Relaxed structures from a DFT study of a Si vacancy near the interface of SiO2 on the polar faces of 4H-SiC

They can include metastable forms and reference structures, such as a clean host or a free molecule. Learned potentials proposed many of the starting structures, and made any amorphous part.

A periodic cell (C91H8O63Si119, charge +4), relaxed in r2SCAN:
281
Lattice="11.0972 0 0 -0.4268 11.089 0 -0.8096 0.6209 25.9901" pbc="T T T"
C 4.044 4.613 0.507
C 4.917 1.61 0.642
C 3.168 7.605 0.621
C 10.846 0.086 0.747
C 7.958 1.016 0.71
C 0.944 5.258 0.692
C 6.162 6.834 0.697
C 8.277 9.001 0.692
C 2.309 10.538 0.747
C 1.872 2.364 0.753
C 9.998 3.018 0.77
C 7.013 3.858 0.772
C 9.197 6.018 0.773
C 0.187 8.263 0.798
C 5.296 9.791 0.771
Si 3.611 2.882 1.228
Si 2.749 5.854 1.175
Si 6.567 2.147 1.339
Si 5.721 5.112 1.296
Si 4.87 8.069 1.332
Si 1.898 8.807 1.343
Si 7.016 10.298 1.259
Si 1.447 0.639 1.366
Si 0.574 3.546 1.388
Si 8.718 4.277 1.382
Si 7.834 7.324 1.358
Si 9.973 9.487 1.368
Si 4.017 11.023 1.351
Si 9.623 1.336 1.486
Si -0.232 6.595 1.458
C 2.73 5.825 3.131
C 6.586 2.117 3.229
C 3.608 2.876 3.158
C 5.722 5.088 3.205
C 7.879 7.283 3.238
C 4.878 8.045 3.221
C 1.897 8.777 3.238
C 7.03 10.275 3.187
C 4.026 11.005 3.235
C 1.461 0.648 3.251
C 9.594 1.362 3.324
C 0.6 3.593 3.269
C 8.722 4.328 3.26
C -0.237 6.541 3.297
C 9.999 9.497 3.25
Si 3.177 1.156 3.848
Si 5.295 3.361 3.835
Si 2.329 4.105 3.818
Si 4.434 6.32 3.828
Si 6.158 0.394 3.852
Si 0.202 1.871 3.913
Si 8.285 2.603 3.879
Si 10.416 4.817 3.907
Si 7.433 5.562 3.865
Si 1.479 7.054 3.875
Si 9.573 7.795 3.89
Si 6.59 8.538 3.851
Si 3.6 9.283 3.869
Si 0.616 10.011 3.876
Si 8.718 10.726 3.887
C 6.162 0.373 5.744
C 5.306 3.357 5.737
C 2.329 4.11 5.73
C 4.433 6.322 5.731
C 3.182 1.153 5.752
C 0.193 1.881 5.789
C 8.28 2.588 5.769
C 10.401 4.827 5.823
C 7.445 5.563 5.79
C 1.446 7.046 5.788
C 9.582 7.803 5.764
C 6.611 8.512 5.771
C 3.605 9.27 5.765
C 0.622 10.017 5.772
C 8.72 10.728 5.767
Si 5.709 5.092 6.349
Si 1.483 0.656 6.397
Si 9.577 1.361 6.362
Si 6.563 2.092 6.353
Si 3.602 2.874 6.377
Si 0.633 3.612 6.371
Si 8.69 4.287 6.405
Si 2.737 5.826 6.39
Si -0.285 6.57 6.414
Si 7.916 7.286 6.402
Si 4.888 8.036 6.382
Si 1.899 8.778 6.394
Si 10.016 9.528 6.391
Si 7.016 10.245 6.39
Si 4.028 10.997 6.387
C 9.564 1.367 8.233
C 6.569 2.082 8.232
C 0.622 3.648 8.245
C 5.731 5.115 8.226
C 1.483 0.677 8.286
C 3.608 2.888 8.276
C 2.709 5.846 8.286
C -0.442 6.586 8.343
C 8.068 7.22 8.332
C 4.931 8.034 8.273
C 1.908 8.779 8.281
C 10.023 9.554 8.276
C 7.02 10.246 8.278
C 4.034 11 8.281
Si 10.101 3.005 8.845
Si 6.898 3.797 8.803
Si 7.87 0.892 8.918
Si 4.86 1.634 8.944
Si 1.915 2.401 8.935
Si 4.004 4.609 8.93
Si 6.226 6.809 8.928
Si 3.203 7.555 8.933
Si 0.199 8.352 8.935
Si 8.336 9.083 8.935
Si 5.312 9.768 8.932
Si 2.332 10.521 8.925
Si -0.644 11.271 8.914
Si 0.989 5.362 8.956
C 9.279 6.577 8.989
C 9.194 6.237 10.437
C 7.004 3.876 10.621
C 10.051 3.12 10.664
C 7.881 0.937 10.809
C 1.911 2.431 10.826
C 4.044 4.625 10.819
C 1.059 5.36 10.833
C 6.17 6.848 10.793
C 3.199 7.583 10.827
C 0.207 8.335 10.796
C 8.306 9.083 10.8
C 5.315 9.798 10.826
C 2.335 10.545 10.804
C -0.662 11.302 10.792
C 4.886 1.67 10.856
Si 8.747 4.42 10.991
Si 1.48 0.698 11.425
Si 6.614 2.178 11.438
Si 5.773 5.116 11.387
Si -0.228 6.599 11.386
Si 7.873 7.344 11.376
Si 1.913 8.828 11.442
Si 10.022 9.579 11.423
Si 9.581 1.441 11.454
Si 3.607 2.92 11.518
Si 0.615 3.644 11.467
Si 2.777 5.864 11.477
Si 4.901 8.083 11.486
Si 7.017 10.305 11.457
Si 4.028 11.018 11.495
C 8.768 4.438 12.724
C 5.831 5.102 13.249
C 1.486 0.705 13.268
C 6.637 2.217 13.347
C -0.287 6.571 13.268
C 7.921 7.303 13.254
C 1.888 8.823 13.302
C 10.026 9.596 13.272
C 7.028 10.312 13.328
C 9.591 1.492 13.406
C 0.568 3.652 13.394
C 2.792 5.882 13.368
C 4.931 8.078 13.408
C 4.03 11.007 13.403
C 3.594 2.946 13.464
Si 8.368 2.94 13.81
Si 10.203 4.837 13.819
Si 7.645 5.48 13.765
Si 4.566 6.324 13.941
Si 1.425 7.103 13.907
Si 9.603 7.856 13.855
Si 0.626 10.079 13.911
Si 8.731 10.816 13.948
Si 6.177 0.467 13.977
Si 3.17 1.175 13.986
Si 0.233 1.904 14.008
Si 5.361 3.443 13.972
Si 6.67 8.561 13.972
Si 2.248 4.223 14.066
Si 3.564 9.243 14.063
C 8.72 4.439 15.07
H 1.217 7.155 15.349
O 4.827 6.177 15.549
O 9.547 7.975 15.475
O 0.673 10.246 15.544
O 6.061 0.495 15.576
O 2.959 1.054 15.604
O 5.548 3.651 15.587
O 7.011 8.58 15.586
O 8.741 10.55 15.567
O 0.436 1.692 15.652
O 1.965 4.5 15.662
O 3.327 8.956 15.658
H 8.69 4.443 16.157
Si 8.501 9.037 16.154
Si 1.534 0.577 16.252
Si 5.2 4.927 16.54
Si 2.392 5.146 17.113
O 2.442 6.761 17.067
Si 3.075 8.259 17.135
Si 6.232 0.769 17.16
H 10.433 1.825 17.177
O 7.462 1.802 17.308
O 3.874 4.567 17.38
O 6.282 5.3 17.663
O 8.775 8.982 17.71
O 1.65 0.443 17.842
O 4.893 1.462 17.763
O 4.541 8.189 17.787
O 6.093 10.403 17.824
O 10.013 1.528 17.992
O 2.075 9.125 18.059
O 1.503 4.594 18.34
Si 8.602 2.174 18.397
O 8.734 3.798 18.495
Si 5.59 9.079 18.627
O 8.966 6.501 18.687
Si 8.4 8 18.944
O 6.787 8.074 19.026
Si 1.473 10.341 18.952
Si 4.563 2.231 19.161
O 2.999 2.614 19.279
Si 5.895 5.058 19.268
O 5.496 3.503 19.411
Si 8.715 5.096 19.471
Si 1.885 3.705 19.662
H 4.838 5.953 19.732
O 0.057 10.038 19.652
O 8.129 1.483 19.786
O 4.874 9.586 19.967
O 7.246 5.25 20.137
O 0.532 2.999 20.21
O 2.507 10.674 20.171
O 4.967 1.185 20.319
O 9.043 8.603 20.285
O 9.812 4.884 20.634
Si 4.059 10.777 20.663
Si 10.079 9.719 20.812
O 2.433 4.656 20.892
Si 8.657 1.188 21.277
Si -0.523 3.612 21.287
O 9.242 11.009 21.319
O 9.509 2.497 21.742
O 1.056 6.719 21.755
O -0.242 9.057 22.084
O 7.353 0.94 22.239
Si 1.636 5.258 22.167
O 4.509 10.658 22.224
O 0.385 4.245 22.509
Si 0.188 7.663 22.732
Si 5.617 11.506 23.052
O 9.955 6.809 23.189
O 2.504 5.518 23.526
O 5.224 1.534 23.867
O 8.81 4.448 24.103
O 1.117 7.923 24.055
O 4.099 3.684 24.23
O 9.753 2.005 24.313
O 5.083 5.958 24.325
O 3.939 8.158 24.272
O 6.703 8.193 24.296
O 2.413 10.107 24.342
O 8.712 10.335 24.334
O 6.148 10.611 24.296
O -0.003 11.201 24.326
O 2.597 1.58 24.371
Si 9.578 5.861 24.41
Si 3.665 5.162 24.582
Si 4.061 2.183 24.73
Si 2.438 8.544 24.737
Si 5.321 7.485 24.8
Si 7.31 9.644 24.807
Si 1.497 11.299 24.879
Si 9.63 11.593 24.856
Si 8.785 3.093 25.019
O 7.431 2.108 25.327
O -0.126 5.712 25.3
O 8.575 6.75 25.372
H 0.975 3.006 25.647
H 6.232 4.468 25.666
H -0.64 8.822 25.692
H 4.457 10.42 25.667

A periodic cell (C91H8O63Si119), relaxed in r2SCAN:
281
Lattice="11.0972 0 0 -0.4268 11.089 0 -0.8096 0.6209 25.9901" pbc="T T T"
C 4.052 4.621 0.507
C 4.922 1.619 0.644
C 3.162 7.609 0.628
C 7.953 1.026 0.731
C 0.963 5.286 0.73
C 6.151 6.847 0.7
C 8.268 9.01 0.699
C 10.843 0.093 0.76
C 1.876 2.367 0.76
C 10.006 3.036 0.783
C 7.025 3.874 0.776
C 9.176 6.051 0.814
C 0.175 8.271 0.804
C 5.296 9.8 0.779
C 2.308 10.543 0.756
Si 3.616 2.883 1.233
Si 2.744 5.838 1.174
Si 6.587 2.159 1.343
Si 5.73 5.114 1.295
Si 4.87 8.069 1.332
Si 1.886 8.801 1.344
Si 7.026 10.304 1.266
Si 1.45 0.644 1.378
Si 0.596 3.564 1.386
Si 8.73 4.301 1.39
Si -0.234 6.568 1.44
Si 7.847 7.304 1.352
Si 9.975 9.481 1.377
Si 4.025 11.026 1.358
Si 9.625 1.348 1.491
C 2.739 5.828 3.129
C 6.584 2.132 3.229
C 3.61 2.882 3.161
C 5.719 5.095 3.195
C 7.869 7.301 3.236
C 4.87 8.055 3.215
C 1.895 8.787 3.234
C 7.027 10.293 3.187
C 4.025 11.018 3.237
C 1.459 0.652 3.259
C 9.595 1.369 3.325
C 0.607 3.596 3.267
C 8.727 4.339 3.263
C -0.233 6.554 3.294
C 9.992 9.501 3.26
Si 5.301 3.369 3.839
Si 2.33 4.11 3.823
Si 4.438 6.324 3.824
Si 6.585 8.551 3.835
Si 6.163 0.409 3.855
Si 3.176 1.161 3.854
Si 0.202 1.88 3.92
Si 8.289 2.614 3.884
Si 10.432 4.83 3.906
Si 7.429 5.576 3.858
Si 1.482 7.054 3.861
Si 9.573 7.785 3.898
Si 3.598 9.289 3.864
Si 0.61 10.01 3.881
Si 8.719 10.733 3.896
C 6.162 0.393 5.748
C 5.304 3.362 5.741
C 2.333 4.111 5.736
C 4.441 6.327 5.728
C 6.582 8.545 5.738
C 3.177 1.156 5.757
C 0.193 1.884 5.795
C 8.286 2.606 5.758
C 10.426 4.836 5.789
C 7.43 5.575 5.75
C 1.475 7.056 5.763
C 9.575 7.79 5.784
C 3.599 9.285 5.759
C 0.614 10.014 5.777
C 8.718 10.735 5.777
Si 1.474 0.655 6.402
Si 9.57 1.38 6.382
Si 6.578 2.116 6.371
Si 3.604 2.878 6.384
Si 0.629 3.618 6.387
Si 8.712 4.349 6.402
Si 5.718 5.095 6.36
Si 2.748 5.83 6.389
Si -0.255 6.557 6.428
Si 7.871 7.289 6.387
Si 4.877 8.049 6.374
Si 1.897 8.781 6.397
Si 10.004 9.515 6.405
Si 7.011 10.256 6.395
Si 4.029 11.007 6.387
C 8.654 4.164 8.221
C 5.706 5.094 8.242
C 7.742 7.418 8.225
C 1.477 0.664 8.293
C 9.575 1.365 8.254
C 6.553 2.085 8.253
C 3.603 2.873 8.285
C 0.639 3.621 8.263
C 2.757 5.829 8.287
C -0.088 6.626 8.276
C 4.87 8.053 8.27
C 1.912 8.802 8.286
C 10.014 9.532 8.288
C 7.01 10.267 8.287
C 4.028 11.004 8.285
Si 10.035 3.1 8.84
Si 6.97 3.834 8.823
Si 7.871 0.911 8.908
Si 4.866 1.633 8.935
Si 1.902 2.396 8.924
Si 4.024 4.594 8.919
Si 1.034 5.337 8.936
Si 6.154 6.802 8.903
Si 3.173 7.557 8.923
Si 0.193 8.298 8.926
Si 8.315 9.03 8.919
Si 5.305 9.771 8.922
Si 2.33 10.521 8.918
Si -0.66 11.256 8.908
C 10.062 3.086 10.702
C 6.968 3.843 10.675
C 7.879 0.929 10.819
C 1.909 2.413 10.833
C 4.039 4.61 10.828
C 1.067 5.342 10.838
C 9.186 6.128 10.767
C 6.159 6.832 10.793
C 3.191 7.572 10.832
C 0.208 8.321 10.808
C 8.303 9.066 10.804
C 5.311 9.788 10.829
C 2.332 10.534 10.81
C -0.661 11.279 10.799
C 4.875 1.651 10.864
Si 8.732 4.355 10.944
Si 1.476 0.683 11.416
Si 9.592 1.427 11.437
Si 6.6 2.167 11.433
Si 5.769 5.095 11.388
Si -0.215 6.586 11.385
Si 7.869 7.332 11.366
Si 1.907 8.814 11.433
Si 10.021 9.558 11.409
Si 7.02 10.293 11.441
Si 3.602 2.905 11.503
Si 0.609 3.625 11.458
Si 2.773 5.848 11.466
Si 4.899 8.068 11.47
Si 4.024 11.005 11.484
C 8.768 4.457 12.725
C 1.481 0.696 13.275
C 5.82 5.1 13.266
C -0.263 6.572 13.3
C 7.904 7.311 13.276
C 1.89 8.82 13.309
C 10.022 9.588 13.276
C 7.024 10.306 13.331
C 9.589 1.483 13.413
C 6.629 2.205 13.361
C 0.571 3.645 13.408
C 2.793 5.876 13.374
C 4.924 8.074 13.415
C 4.028 11.002 13.408
C 3.591 2.937 13.47
Si 8.364 2.915 13.792
Si 10.215 4.834 13.806
Si 7.637 5.484 13.751
Si 9.603 7.844 13.848
Si 4.563 6.318 13.932
Si 1.438 7.099 13.911
Si 0.625 10.066 13.899
Si 8.73 10.807 13.933
Si 6.178 0.456 13.963
Si 3.169 1.166 13.973
Si 0.229 1.896 13.997
Si 5.358 3.434 13.962
Si 6.663 8.558 13.967
Si 3.566 9.239 14.047
Si 2.253 4.213 14.051
C 8.719 4.417 15.044
H 1.262 7.164 15.357
O 9.538 7.968 15.48
O 0.673 10.23 15.547
O 6.065 0.473 15.579
O 2.959 1.047 15.605
O 5.534 3.639 15.595
O 4.807 6.177 15.56
O 6.994 8.589 15.6
O 8.737 10.548 15.567
O 0.427 1.677 15.66
O 1.992 4.491 15.669
O 3.337 8.963 15.665
H 8.681 4.399 16.132
Si 8.493 9.035 16.135
Si 1.532 0.565 16.233
Si 5.198 4.924 16.524
Si 6.225 0.768 17.145
H 10.397 1.757 17.106
Si 2.407 5.142 17.105
O 2.453 6.759 17.099
Si 3.083 8.259 17.121
O 7.449 1.805 17.319
O 3.889 4.574 17.407
O 6.287 5.293 17.654
O 8.767 8.982 17.701
O 1.652 0.432 17.834
O 4.887 1.467 17.751
O 4.544 8.191 17.796
O 6.085 10.419 17.851
O 10.011 1.53 17.964
O 2.088 9.116 18.07
O 1.51 4.593 18.335
Si 8.606 2.169 18.389
O 8.736 3.793 18.5
Si 5.588 9.083 18.632
O 8.964 6.499 18.689
Si 8.402 8.004 18.933
Si 1.482 10.339 18.946
O 6.789 8.079 19.033
Si 4.564 2.229 19.151
O 3.001 2.615 19.286
Si 5.895 5.052 19.252
O 5.5 3.497 19.412
Si 8.716 5.092 19.472
Si 1.888 3.715 19.661
H 4.844 5.948 19.723
O 0.07 10.032 19.66
O 8.151 1.478 19.782
O 4.872 9.575 19.979
O 7.243 5.245 20.129
O 0.533 3.004 20.198
O 2.517 10.68 20.167
O 4.977 1.179 20.299
O 9.051 8.602 20.271
O 9.812 4.879 20.633
Si 4.068 10.778 20.673
Si 10.091 9.706 20.822
O 2.436 4.665 20.884
Si 8.664 1.182 21.282
Si -0.513 3.612 21.293
O 9.249 11 21.308
O 9.523 2.489 21.729
O 1.046 6.71 21.755
O -0.241 9.033 22.082
O 7.349 0.942 22.217
Si 1.65 5.262 22.18
O 4.521 10.674 22.225
O 0.41 4.229 22.497
Si 0.183 7.642 22.762
Si 5.623 11.526 23.074
O 9.958 6.792 23.204
O 2.527 5.525 23.514
O 5.217 1.569 23.84
O 8.832 4.449 24.099
O 1.128 7.914 24.054
O 4.079 3.69 24.218
O 9.762 2.018 24.317
O 5.077 5.973 24.316
O 3.927 8.163 24.271
O 6.668 8.235 24.278
O 2.386 10.102 24.336
O 8.703 10.36 24.331
O 6.159 10.645 24.305
O -0.007 11.22 24.331
O 2.613 1.566 24.364
Si 9.585 5.869 24.473
Si 3.669 5.169 24.612
Si 4.062 2.195 24.752
Si 5.315 7.498 24.823
Si 2.434 8.547 24.77
Si 7.31 9.657 24.836
Si 1.492 11.302 24.904
Si 9.627 11.61 24.887
Si 8.795 3.11 25.045
O 7.442 2.128 25.322
O -0.099 5.656 25.288
O 8.54 6.752 25.355
H 0.982 3.001 25.655
H 6.249 4.485 25.671
H -0.655 8.842 25.699
H 4.453 10.43 25.676

A periodic cell (C91H8O63Si119, charge +1, net moment 1 μB), relaxed in r2SCAN:
281
Lattice="11.0972 0 0 -0.4268 11.089 0 -0.8096 0.6209 25.9901" pbc="T T T"
C 4.051 4.617 0.516
C 3.163 7.604 0.636
C 7.951 1.018 0.74
C 4.919 1.613 0.651
C 0.962 5.281 0.738
C 6.15 6.841 0.709
C 8.267 9.002 0.706
C 10.841 0.089 0.764
C 1.872 2.364 0.767
C 10.003 3.03 0.792
C 7.022 3.868 0.786
C 9.175 6.044 0.824
C 0.174 8.262 0.815
C 5.294 9.793 0.786
C 2.306 10.536 0.762
Si 3.614 2.879 1.232
Si 2.743 5.835 1.177
Si 6.584 2.151 1.345
Si 5.729 5.11 1.3
Si 4.87 8.063 1.338
Si 1.887 8.793 1.348
Si 7.024 10.294 1.27
Si 1.448 0.639 1.376
Si 0.591 3.561 1.39
Si 8.727 4.294 1.392
Si -0.236 6.559 1.448
Si 7.844 7.297 1.357
Si 9.974 9.476 1.374
Si 4.022 11.019 1.358
Si 9.624 1.341 1.492
C 2.736 5.826 3.141
C 6.582 2.125 3.239
C 3.607 2.879 3.165
C 5.722 5.091 3.212
C 7.87 7.289 3.25
C 4.875 8.05 3.23
C 1.894 8.778 3.245
C 7.025 10.28 3.198
C 4.023 11.011 3.241
C 1.458 0.648 3.26
C 9.591 1.365 3.333
C 0.6 3.594 3.28
C 8.722 4.33 3.274
C -0.238 6.543 3.31
C 9.993 9.498 3.26
Si 5.297 3.364 3.838
Si 2.328 4.108 3.822
Si 4.435 6.321 3.828
Si 6.16 0.398 3.853
Si 3.176 1.157 3.85
Si 0.201 1.874 3.916
Si 8.286 2.607 3.883
Si 10.417 4.822 3.914
Si 7.435 5.567 3.869
Si 1.475 7.049 3.873
Si 9.573 7.784 3.894
Si 6.591 8.538 3.854
Si 3.599 9.281 3.868
Si 0.612 10.006 3.878
Si 8.717 10.725 3.891
C 6.16 0.379 5.747
C 5.303 3.361 5.743
C 2.327 4.112 5.737
C 4.436 6.325 5.736
C 3.179 1.156 5.757
C 0.191 1.881 5.795
C 8.279 2.59 5.777
C 10.4 4.827 5.832
C 7.443 5.565 5.796
C 1.452 7.05 5.788
C 9.58 7.799 5.774
C 6.606 8.521 5.773
C 3.604 9.276 5.766
C 0.62 10.017 5.776
C 8.717 10.73 5.773
Si 1.479 0.656 6.398
Si 9.573 1.361 6.364
Si 6.561 2.097 6.355
Si 3.6 2.878 6.378
Si 0.629 3.613 6.374
Si 8.687 4.292 6.411
Si 5.71 5.096 6.352
Si 2.739 5.832 6.39
Si -0.275 6.572 6.43
Si 7.906 7.293 6.418
Si 4.889 8.043 6.38
Si 1.899 8.782 6.397
Si 10.011 9.524 6.396
Si 7.013 10.249 6.394
Si 4.027 11.001 6.385
C 9.561 1.369 8.237
C 6.566 2.09 8.236
C 0.619 3.645 8.249
C 5.731 5.114 8.23
C 1.481 0.678 8.289
C 3.604 2.89 8.279
C 2.715 5.849 8.286
C -0.39 6.618 8.336
C 8.037 7.269 8.325
C 4.929 8.039 8.274
C 1.916 8.795 8.284
C 10.022 9.558 8.278
C 7.018 10.264 8.283
C 4.034 11.008 8.284
Si 10.091 3.013 8.844
Si 6.92 3.805 8.796
Si 7.864 0.895 8.912
Si 4.861 1.639 8.938
Si 1.908 2.403 8.93
Si 4.008 4.613 8.923
Si 0.98 5.376 8.934
Si 6.241 6.816 8.907
Si 3.202 7.564 8.924
Si 0.197 8.332 8.917
Si 8.325 9.061 8.916
Si 5.315 9.774 8.925
Si 2.334 10.524 8.92
Si -0.649 11.266 8.91
C 9.28 6.567 8.974
C 9.187 6.203 10.459
C 7.001 3.866 10.625
C 10.048 3.112 10.666
C 7.879 0.934 10.811
C 1.909 2.429 10.826
C 4.042 4.624 10.818
C 1.051 5.362 10.825
C 6.178 6.846 10.787
C 3.199 7.583 10.825
C 0.205 8.334 10.794
C 8.307 9.08 10.798
C 5.314 9.797 10.825
C 2.333 10.545 10.805
C -0.663 11.3 10.794
C 4.883 1.667 10.857
Si 8.748 4.428 10.985
Si 1.478 0.695 11.416
Si 9.581 1.439 11.443
Si 6.614 2.178 11.428
Si 5.777 5.114 11.371
Si -0.252 6.6 11.372
Si 7.896 7.333 11.362
Si 1.907 8.823 11.429
Si 10.021 9.572 11.408
Si 7.022 10.296 11.444
Si 3.606 2.918 11.504
Si 0.61 3.646 11.451
Si 2.769 5.862 11.46
Si 4.907 8.076 11.468
Si 4.028 11.014 11.485
C 8.76 4.424 12.726
C 5.826 5.1 13.245
C 1.483 0.703 13.267
C 6.632 2.211 13.348
C -0.285 6.57 13.27
C 7.916 7.302 13.257
C 1.887 8.822 13.299
C 10.023 9.594 13.269
C 7.026 10.308 13.326
C 9.588 1.489 13.406
C 0.564 3.651 13.392
C 2.788 5.88 13.359
C 4.928 8.076 13.404
C 4.028 11.006 13.402
C 3.59 2.943 13.46
Si 8.367 2.934 13.803
Si 10.2 4.832 13.806
Si 7.646 5.475 13.751
Si 9.603 7.849 13.842
Si 4.564 6.319 13.919
Si 1.424 7.098 13.892
Si 0.626 10.072 13.896
Si 8.732 10.81 13.933
Si 6.179 0.46 13.96
Si 3.17 1.17 13.971
Si 0.23 1.9 13.992
Si 5.36 3.437 13.953
Si 2.249 4.218 14.044
Si 6.671 8.553 13.957
Si 3.566 9.238 14.042
C 8.721 4.431 15.07
H 1.236 7.154 15.337
O 4.813 6.174 15.541
O 9.547 7.972 15.471
O 0.675 10.239 15.539
O 6.067 0.488 15.571
O 2.958 1.055 15.599
O 0.429 1.685 15.649
O 5.537 3.643 15.58
O 7.004 8.581 15.585
O 8.738 10.549 15.562
O 1.98 4.495 15.655
O 3.334 8.961 15.654
Si 8.498 9.035 16.133
Si 1.532 0.572 16.233
H 8.693 4.444 16.157
Si 5.198 4.925 16.517
Si 6.224 0.77 17.144
H 10.397 1.779 17.114
Si 2.4 5.144 17.096
O 2.449 6.761 17.076
Si 3.08 8.26 17.117
O 7.449 1.805 17.319
O 3.882 4.571 17.384
O 6.283 5.295 17.646
O 4.884 1.466 17.748
O 8.77 8.978 17.697
O 1.65 0.434 17.831
O 4.542 8.19 17.786
O 6.083 10.414 17.833
O 10.01 1.53 17.964
O 2.083 9.119 18.059
O 1.509 4.597 18.328
Si 8.604 2.168 18.393
O 8.733 3.792 18.505
Si 5.587 9.082 18.624
O 8.963 6.498 18.688
Si 8.401 8.002 18.932
Si 1.479 10.34 18.944
O 6.788 8.079 19.023
Si 4.56 2.231 19.148
Si 5.891 5.056 19.246
O 2.997 2.618 19.278
O 5.495 3.501 19.401
Si 8.713 5.093 19.475
Si 1.885 3.717 19.656
H 4.837 5.951 19.711
O 0.069 10.032 19.659
O 8.149 1.471 19.784
O 4.873 9.58 19.969
O 7.237 5.25 20.125
O 0.528 3.01 20.192
O 2.516 10.68 20.161
O 4.974 1.183 20.298
O 9.048 8.604 20.27
O 9.805 4.881 20.64
Si 4.068 10.78 20.667
Si 10.09 9.706 20.821
O 2.433 4.666 20.882
Si 8.665 1.179 21.284
Si -0.517 3.612 21.292
O 9.25 10.999 21.314
O 9.521 2.488 21.732
O 1.047 6.71 21.762
O -0.243 9.031 22.084
O 7.352 0.939 22.225
Si 1.648 5.258 22.178
O 4.521 10.671 22.22
O 0.407 4.227 22.498
Si 0.182 7.642 22.764
Si 5.623 11.518 23.072
O 9.958 6.792 23.214
O 2.526 5.517 23.517
O 5.217 1.557 23.848
O 8.827 4.449 24.111
O 1.124 7.913 24.063
O 4.084 3.684 24.231
O 9.761 2.015 24.322
O 5.079 5.965 24.327
O 3.927 8.156 24.28
O 6.67 8.223 24.288
O 2.392 10.099 24.345
O 8.702 10.353 24.34
O 6.155 10.635 24.307
O -0.008 11.212 24.338
O 2.608 1.565 24.375
Si 9.586 5.867 24.478
Si 3.668 5.164 24.611
Si 4.062 2.187 24.753
Si 5.315 7.491 24.827
Si 2.433 8.542 24.772
Si 7.307 9.65 24.837
Si 1.491 11.297 24.905
Si 9.624 11.606 24.886
Si 8.792 3.105 25.047
O 7.441 2.12 25.333
O -0.1 5.647 25.299
O 8.546 6.751 25.369
H 0.975 3.003 25.662
H 6.243 4.481 25.681
H -0.652 8.826 25.71
H 4.454 10.422 25.683
